Relaxed structures from a DFT study of interstitial F at the 30° Shockley partial in Si (Fd-3m)

They can include metastable forms and reference structures, such as a clean host or a free molecule. Learned potentials proposed many of the starting structures, and made any amorphous part.

The defect in the dipole's cell (FSi576, net moment 1 μB), relaxed in r2SCAN:
577
Lattice="20.5541 -18.8822 0.9265 19.5229 18.8822 -0.7957 0 0 15.3992" pbc="T T T"
Si 11.993 9.03 -0.319
Si 27.568 9.821 -0.268
Si 16.5 5.888 -0.152
Si 25.384 6.67 -0.173
Si 25.363 9.019 -0.184
Si 14.232 9.813 -0.205
Si 14.258 12.181 -0.185
Si 16.551 3.532 -0.085
Si 23.228 3.528 -0.068
Si 23.174 5.881 -0.124
Si 18.726 6.667 -0.123
Si 18.708 9.023 -0.14
Si 20.931 9.806 -0.135
Si 20.94 12.163 -0.108
Si 23.159 12.949 -0.133
Si 16.502 12.952 -0.118
Si 23.195 15.305 -0.069
Si 21.019 2.74 -0.045
Si 16.561 15.311 -0.047
Si 18.803 16.107 -0.02
Si 12.38 -0.411 0.14
Si 18.916 -0.398 0.081
Si 14.552 0.389 0.068
Si 21.122 0.386 0.061
Si 12.422 -2.778 0.265
Si 25.747 -2.75 0.261
Si 28.087 -6.66 0.405
Si 10.288 -6.035 0.435
Si 10.284 -3.727 0.435
Si 30.323 -5.83 0.504
Si 30.325 -3.436 0.452
Si 8.048 -6.728 0.553
Si 5.878 -2.771 0.668
Si 32.601 -2.702 0.829
Si 5.955 -0.39 0.843
Si 3.792 0.411 0.933
Si 39.558 -0.407 1.061
Si 37.368 0.397 1.112
Si 4.065 2.765 1.159
Si 6.333 3.531 1.241
Si 32.875 -0.37 1.316
Si 6.377 5.895 1.318
Si 33.114 3.598 1.431
Si 33.135 5.939 1.478
Si 8.626 6.649 1.518
Si 28.69 6.74 1.627
Si 28.682 9.072 1.64
Si 10.876 9.843 1.578
Si 9.185 -0.623 1.716
Si 10.95 2.695 1.68
Si 30.906 2.871 1.671
Si 13.136 5.88 1.68
Si 26.502 5.897 1.744
Si 15.358 9.029 1.733
Si 13.174 3.517 1.761
Si 26.547 3.543 1.796
Si 19.843 5.881 1.811
Si 15.368 6.668 1.757
Si 22.06 6.664 1.801
Si 22.038 9.017 1.787
Si 17.591 9.808 1.782
Si 24.254 9.799 1.751
Si 24.254 12.149 1.775
Si 17.61 12.167 1.808
Si 19.839 12.952 1.826
Si 17.68 2.744 1.863
Si 24.347 2.746 1.86
Si 19.898 3.526 1.869
Si 19.891 15.309 1.896
Si 22.116 16.107 1.88
Si 15.598 -0.399 2.042
Si 22.254 -0.402 1.991
Si 28.849 -0.371 1.966
Si 11.246 0.368 2.036
Si 17.804 0.392 2.004
Si 24.45 0.392 1.966
Si 17.965 -16.116 2.091
Si 20.19 -15.32 2.075
Si 20.24 -12.962 2.148
Si 20.174 -3.537 2.115
Si 15.725 -2.753 2.128
Si 22.39 -2.754 2.122
Si 15.821 -12.159 2.203
Si 22.469 -12.178 2.166
Si 15.821 -9.809 2.229
Si 22.486 -9.819 2.196
Si 18.036 -9.027 2.192
Si 24.718 -9.04 2.244
Si 18.013 -6.674 2.18
Si 24.707 -6.678 2.223
Si 13.57 -5.904 2.242
Si 20.23 -5.891 2.171
Si 13.527 -3.551 2.192
Si 26.9 -3.526 2.223
Si 11.387 -9.061 2.35
Si 26.938 -5.889 2.302
Si 9.169 -2.883 2.326
Si 29.122 -2.7 2.309
Si 30.919 0.61 2.314
Si 29.201 -9.851 2.402
Si 11.375 -6.724 2.371
Si 31.451 -6.656 2.462
Si 6.941 -5.954 2.497
Si 6.96 -3.616 2.543
Si 33.702 -5.904 2.658
Si 33.748 -3.539 2.729
Si 7.255 0.366 2.696
Si 36.019 -2.775 2.813
Si 2.73 -0.407 2.852
Si 0.545 0.4 2.9
Si 36.324 -0.425 3.04
Si 34.168 0.377 3.141
Si 7.477 2.707 3.15
Si 34.207 2.761 3.305
Si 32.029 6.718 3.421
Si 9.748 3.433 3.536
Si 9.753 5.825 3.477
Si 11.993 9.03 3.531
Si 29.796 3.724 3.553
Si 29.787 6.033 3.55
Si 11.988 6.649 3.577
Si 14.233 9.81 3.646
Si 27.575 9.826 3.588
Si 14.318 2.737 3.728
Si 27.658 2.77 3.722
Si 16.495 5.885 3.699
Si 23.179 5.884 3.727
Si 18.721 6.666 3.728
Si 25.389 6.675 3.676
Si 18.707 9.023 3.71
Si 25.366 9.026 3.667
Si 20.931 9.807 3.715
Si 14.258 12.177 3.667
Si 20.945 12.165 3.742
Si 16.5 12.95 3.736
Si 23.168 12.951 3.716
Si 21.025 2.743 3.805
Si 16.543 3.527 3.767
Si 23.233 3.531 3.781
Si 16.557 15.308 3.81
Si 23.216 15.309 3.779
Si 18.796 16.104 3.835
Si 18.949 -0.395 3.925
Si 25.529 -0.397 3.922
Si 14.439 0.387 3.948
Si 21.15 0.39 3.91
Si 27.704 0.402 3.857
Si 21.281 -16.114 3.991
Si 16.888 -15.313 4.042
Si 23.521 -15.32 4.018
Si 19.054 -2.749 4.029
Si 12.226 -0.427 4.046
Si 16.92 -12.957 4.109
Si 23.577 -12.961 4.094
Si 19.139 -12.171 4.083
Si 19.146 -9.814 4.113
Si 21.369 -9.032 4.118
Si 21.35 -6.676 4.104
Si 16.902 -5.891 4.106
Si 23.575 -5.897 4.133
Si 16.847 -3.539 4.053
Si 23.523 -3.541 4.068
Si 12.415 -2.773 4.122
Si 25.743 -2.745 4.11
Si 25.819 -12.186 4.16
Si 12.509 -9.833 4.243
Si 25.844 -9.819 4.182
Si 14.713 -9.027 4.163
Si 14.692 -6.678 4.155
Si 28.084 -9.039 4.299
Si 28.093 -6.659 4.252
Si 10.243 -5.911 4.292
Si 30.332 -5.839 4.35
Si 10.225 -3.551 4.299
Si 30.346 -3.45 4.289
Si 8.042 -6.714 4.408
Si 5.919 -2.792 4.513
Si 6.132 -0.429 4.636
Si 32.634 -2.734 4.65
Si 3.924 0.392 4.745
Si 30.943 0.62 4.75
Si 39.531 -0.411 4.947
Si 33.001 -0.404 5.013
Si 37.353 0.396 5.004
Si 4.083 2.756 5.001
Si 6.346 3.52 5.076
Si 33.14 3.618 5.248
Si 6.385 5.888 5.159
Si 33.143 5.954 5.322
Si 30.938 2.878 5.382
Si 8.631 6.646 5.363
Si 10.875 9.841 5.428
Si 10.922 2.681 5.545
Si 13.127 5.87 5.533
Si 28.689 6.741 5.502
Si 28.683 9.073 5.503
Si 13.158 3.502 5.616
Si 26.544 3.547 5.644
Si 26.499 5.901 5.598
Si 15.361 6.661 5.609
Si 22.06 6.665 5.649
Si 15.356 9.024 5.584
Si 22.036 9.017 5.637
Si 17.59 9.805 5.633
Si 24.251 9.799 5.601
Si 24.249 12.147 5.63
Si 28.992 -0.353 5.714
Si 17.682 2.746 5.71
Si 24.346 2.746 5.715
Si 19.898 3.529 5.717
Si 19.843 5.883 5.659
Si 17.611 12.164 5.659
Si 19.842 12.951 5.676
Si 19.896 15.309 5.743
Si 22.124 16.108 5.724
Si 15.628 -0.4 5.848
Si 17.822 0.394 5.828
Si 24.448 0.393 5.841
Si 17.968 -16.115 5.948
Si 20.191 -15.315 5.931
Si 22.249 -0.401 5.861
Si 20.24 -12.958 6.001
Si 15.829 -12.151 6.047
Si 22.468 -12.171 6.019
Si 22.488 -9.812 6.047
Si 18.04 -9.023 6.043
Si 18.014 -6.671 6.033
Si 20.231 -5.89 6.023
Si 13.533 -3.554 6.041
Si 20.175 -3.535 5.967
Si 15.73 -2.753 5.97
Si 22.391 -2.753 5.974
Si 11.09 0.349 5.987
Si 15.824 -9.803 6.078
Si 24.722 -9.032 6.095
Si 24.715 -6.669 6.072
Si 13.575 -5.906 6.084
Si 26.95 -5.878 6.147
Si 26.919 -3.509 6.066
Si 29.156 -2.688 6.137
Si 11.387 -9.063 6.171
Si 11.378 -6.727 6.171
Si 29.202 -9.853 6.25
Si 31.448 -6.659 6.314
Si 9.144 -2.872 6.306
Si 6.935 -5.955 6.358
Si 6.943 -3.619 6.426
Si 33.698 -5.908 6.51
Si 33.744 -3.544 6.582
Si 7.093 0.395 6.65
Si 36.006 -2.771 6.667
Si 2.78 -0.405 6.661
Si 0.587 0.397 6.728
Si 36.218 -0.41 6.902
Si 9.143 -0.62 6.961
Si 34.036 0.42 6.968
Si 7.449 2.725 7.02
Si 34.178 2.784 7.149
Si 9.746 5.83 7.331
Si 32.03 6.728 7.265
Si 9.732 3.442 7.392
Si 29.843 3.59 7.36
Si 29.823 5.939 7.379
Si 11.984 6.65 7.429
Si 11.992 9.03 7.381
Si 27.567 9.825 7.44
Si 16.499 5.889 7.549
Si 25.382 6.673 7.525
Si 25.362 9.021 7.516
Si 14.233 9.81 7.497
Si 14.258 12.177 7.517
Si 14.33 2.737 7.575
Si 27.668 2.767 7.563
Si 16.55 3.533 7.616
Si 23.224 3.531 7.629
Si 23.172 5.883 7.577
Si 18.725 6.668 7.578
Si 18.707 9.024 7.562
Si 20.93 9.806 7.567
Si 20.94 12.163 7.595
Si 23.159 12.949 7.569
Si 16.5 12.954 7.584
Si 23.195 15.305 7.634
Si 25.64 -0.392 7.742
Si 27.861 0.418 7.657
Si 21.017 2.741 7.654
Si 16.557 15.314 7.658
Si 18.801 16.106 7.683
Si 21.291 -16.116 7.838
Si 12.379 -0.41 7.841
Si 18.912 -0.397 7.782
Si 14.55 0.39 7.769
Si 21.116 0.387 7.762
Si 16.875 -15.314 7.891
Si 23.53 -15.323 7.861
Si 23.581 -12.964 7.938
Si 19.136 -12.171 7.934
Si 16.84 -3.536 7.905
Si 23.533 -3.534 7.915
Si 19.047 -2.75 7.88
Si 16.915 -12.956 7.958
Si 25.824 -12.193 8.005
Si 19.147 -9.814 7.963
Si 25.845 -9.824 8.03
Si 14.708 -9.029 8.013
Si 21.371 -9.03 7.968
Si 14.682 -6.68 8.008
Si 21.355 -6.673 7.953
Si 16.893 -5.889 7.957
Si 23.582 -5.892 7.981
Si 12.422 -2.778 7.966
Si 25.76 -2.743 7.954
Si 12.494 -9.811 8.092
Si 28.084 -9.042 8.147
Si 28.089 -6.661 8.101
Si 10.288 -6.035 8.135
Si 10.284 -3.726 8.136
Si 30.333 -3.449 8.138
Si 30.326 -5.84 8.201
Si 8.048 -6.726 8.258
Si 5.878 -2.771 8.371
Si 32.613 -2.745 8.503
Si 5.956 -0.391 8.549
Si 3.794 0.41 8.64
Si 32.899 -0.405 8.842
Si 39.543 -0.408 8.775
Si 37.347 0.394 8.83
Si 4.065 2.765 8.862
Si 6.333 3.53 8.942
Si 6.377 5.895 9.018
Si 33.134 3.626 9.109
Si 33.138 5.96 9.168
Si 8.626 6.648 9.217
Si 30.927 2.901 9.301
Si 28.702 6.716 9.318
Si 28.689 9.055 9.338
Si 10.874 9.84 9.278
Si 9.187 -0.624 9.417
Si 10.95 2.695 9.38
Si 13.136 5.881 9.38
Si 26.504 5.899 9.439
Si 15.357 9.031 9.436
Si 30.95 0.615 9.519
Si 13.173 3.517 9.462
Si 26.542 3.547 9.484
Si 19.842 5.881 9.511
Si 15.367 6.669 9.459
Si 22.06 6.664 9.502
Si 22.038 9.017 9.488
Si 17.589 9.809 9.483
Si 24.254 9.799 9.452
Si 24.254 12.148 9.475
Si 17.607 12.168 9.51
Si 19.837 12.953 9.528
Si 24.469 0.39 9.641
Si 17.679 2.744 9.563
Si 24.346 2.744 9.553
Si 19.896 3.526 9.569
Si 19.888 15.31 9.599
Si 22.114 16.106 9.582
Si 15.596 -0.4 9.742
Si 22.266 -0.401 9.678
Si 28.887 -0.391 9.661
Si 11.246 0.369 9.737
Si 17.801 0.392 9.705
Si 17.962 -16.117 9.793
Si 20.189 -15.321 9.777
Si 20.239 -12.963 9.849
Si 20.177 -3.535 9.813
Si 15.725 -2.753 9.828
Si 22.393 -2.753 9.818
Si 15.827 -12.152 9.899
Si 22.469 -12.178 9.866
Si 15.823 -9.804 9.927
Si 22.486 -9.819 9.896
Si 18.039 -9.024 9.891
Si 24.719 -9.04 9.943
Si 18.015 -6.672 9.879
Si 24.709 -6.677 9.922
Si 13.57 -5.905 9.942
Si 20.232 -5.889 9.869
Si 13.527 -3.552 9.892
Si 26.906 -3.526 9.918
Si 11.387 -9.064 10.048
Si 26.942 -5.89 10
Si 9.17 -2.884 10.027
Si 29.139 -2.72 10.003
Si 29.2 -9.852 10.102
Si 11.375 -6.726 10.071
Si 31.447 -6.66 10.164
Si 6.942 -5.955 10.201
Si 6.962 -3.616 10.246
Si 33.696 -5.906 10.359
Si 33.739 -3.542 10.433
Si 7.259 0.366 10.397
Si 36.003 -2.77 10.514
Si 2.723 -0.407 10.556
Si 0.534 0.399 10.607
Si 36.225 -0.408 10.74
Si 34.035 0.409 10.788
Si 7.478 2.707 10.85
Si 34.177 2.777 11
Si 32.029 6.709 11.121
Si 9.748 3.434 11.236
Si 29.791 3.664 11.219
Si 9.753 5.826 11.177
Si 29.797 5.988 11.242
Si 11.992 9.031 11.233
Si 11.988 6.65 11.278
Si 14.23 9.816 11.349
Si 27.581 9.813 11.286
Si 14.318 2.737 11.428
Si 27.639 2.772 11.412
Si 16.494 5.884 11.4
Si 23.182 5.882 11.424
Si 18.721 6.665 11.428
Si 25.393 6.673 11.374
Si 18.706 9.023 11.41
Si 25.368 9.023 11.365
Si 20.931 9.807 11.415
Si 14.251 12.186 11.373
Si 20.945 12.165 11.441
Si 16.494 12.955 11.436
Si 23.168 12.951 11.416
Si 27.703 0.414 11.514
Si 21.026 2.741 11.502
Si 16.543 3.526 11.467
Si 23.234 3.528 11.478
Si 16.546 15.315 11.511
Si 23.216 15.309 11.478
Si 18.787 16.106 11.535
Si 18.954 -0.396 11.621
Si 25.533 -0.404 11.6
Si 14.439 0.387 11.649
Si 21.158 0.388 11.601
Si 21.276 -16.115 11.694
Si 16.873 -15.318 11.74
Si 23.518 -15.321 11.72
Si 19.055 -2.75 11.727
Si 12.227 -0.428 11.747
Si 16.912 -12.96 11.809
Si 23.575 -12.963 11.794
Si 19.133 -12.174 11.783
Si 19.143 -9.817 11.812
Si 21.367 -9.035 11.817
Si 21.348 -6.678 11.803
Si 16.901 -5.893 11.805
Si 23.574 -5.9 11.831
Si 16.847 -3.54 11.752
Si 23.522 -3.543 11.765
Si 12.415 -2.774 11.823
Si 25.744 -2.752 11.805
Si 25.817 -12.188 11.86
Si 12.506 -9.84 11.943
Si 25.841 -9.822 11.882
Si 14.711 -9.032 11.863
Si 14.691 -6.682 11.855
Si 28.081 -9.042 11.999
Si 28.087 -6.663 11.954
Si 10.245 -5.914 11.992
Si 10.226 -3.554 11.999
Si 30.334 -3.461 11.995
Si 8.046 -6.723 12.108
Si 30.326 -5.847 12.053
Si 5.919 -2.791 12.212
Si 6.134 -0.429 12.335
Si 32.61 -2.733 12.35
Si 3.927 0.392 12.442
Si 39.489 -0.407 12.641
Si 32.9 -0.389 12.684
Si 37.295 0.397 12.7
Si 4.084 2.756 12.7
Si 6.347 3.521 12.775
Si 6.385 5.889 12.859
Si 33.126 3.612 12.963
Si 33.138 5.95 13.027
Si 30.902 2.925 13.103
Si 8.631 6.647 13.063
Si 10.874 9.844 13.13
Si 10.923 2.681 13.244
Si 13.127 5.87 13.233
Si 28.702 6.711 13.202
Si 28.689 9.051 13.2
Si 30.885 0.613 13.317
Si 13.159 3.502 13.316
Si 26.542 3.544 13.348
Si 26.502 5.897 13.296
Si 15.361 6.661 13.308
Si 22.062 6.663 13.348
Si 15.355 9.025 13.283
Si 22.038 9.015 13.335
Si 17.589 9.806 13.331
Si 24.253 9.797 13.3
Si 24.25 12.145 13.328
Si 28.806 -0.408 13.42
Si 17.685 2.745 13.409
Si 24.345 2.743 13.412
Si 19.901 3.527 13.416
Si 19.845 5.881 13.358
Si 17.611 12.165 13.355
Si 19.841 12.952 13.373
Si 19.895 15.31 13.439
Si 22.123 16.108 13.421
Si 15.631 -0.401 13.547
Si 17.827 0.392 13.525
Si 24.453 0.389 13.532
Si 20.178 -15.32 13.631
Si 22.253 -0.402 13.553
Si 17.948 -16.117 13.65
Si 20.232 -12.963 13.701
Si 15.824 -12.155 13.75
Si 22.462 -12.177 13.718
Si 22.482 -9.818 13.746
Si 18.037 -9.026 13.743
Si 18.013 -6.673 13.733
Si 20.229 -5.891 13.722
Si 13.533 -3.556 13.74
Si 20.174 -3.537 13.665
Si 15.73 -2.754 13.67
Si 22.39 -2.755 13.672
Si 11.091 0.349 13.687
Si 15.821 -9.806 13.779
Si 24.715 -9.041 13.795
Si 24.705 -6.68 13.772
Si 13.575 -5.909 13.784
Si 26.896 -3.533 13.77
Si 29.124 -2.719 13.842
Si 11.388 -9.07 13.873
Si 11.379 -6.733 13.871
Si 26.937 -5.895 13.85
Si 29.201 -9.852 13.951
Si 31.445 -6.655 14.019
Si 9.144 -2.873 14.005
Si 6.936 -5.958 14.054
Si 6.944 -3.621 14.123
Si 33.69 -5.889 14.216
Si 33.726 -3.517 14.297
Si 7.095 0.396 14.347
Si 35.996 -2.766 14.371
Si 2.776 -0.404 14.35
Si 0.581 0.399 14.411
Si 36.176 -0.404 14.615
Si 9.144 -0.621 14.659
Si 33.973 0.392 14.724
Si 7.449 2.725 14.719
Si 34.157 2.762 14.864
F 31.067 0.533 14.963
Si 9.746 5.831 15.03
Si 32.027 6.718 14.977
Si 9.733 3.443 15.091
Si 29.835 3.593 15.117
Si 29.816 5.938 15.111
Si 11.984 6.651 15.128
Si 14.331 2.737 15.274
Si 27.658 2.76 15.267
Si 27.784 0.405 15.383
Si 21.287 -16.116 15.534
Si 25.589 -0.398 15.466
Si 16.855 -15.321 15.596
Si 23.528 -15.324 15.558
Si 23.58 -12.964 15.637
Si 19.129 -12.176 15.635
Si 16.84 -3.537 15.604
Si 23.524 -3.54 15.617
Si 19.048 -2.751 15.579
Si 16.907 -12.963 15.661
Si 25.823 -12.193 15.704
Si 19.143 -9.819 15.663
Si 25.844 -9.824 15.73
Si 14.707 -9.032 15.715
Si 21.366 -9.035 15.668
Si 14.682 -6.682 15.708
Si 21.35 -6.678 15.653
Si 16.893 -5.891 15.656
Si 23.576 -5.898 15.682
Si 12.493 -9.818 15.796
Si 28.083 -9.041 15.848
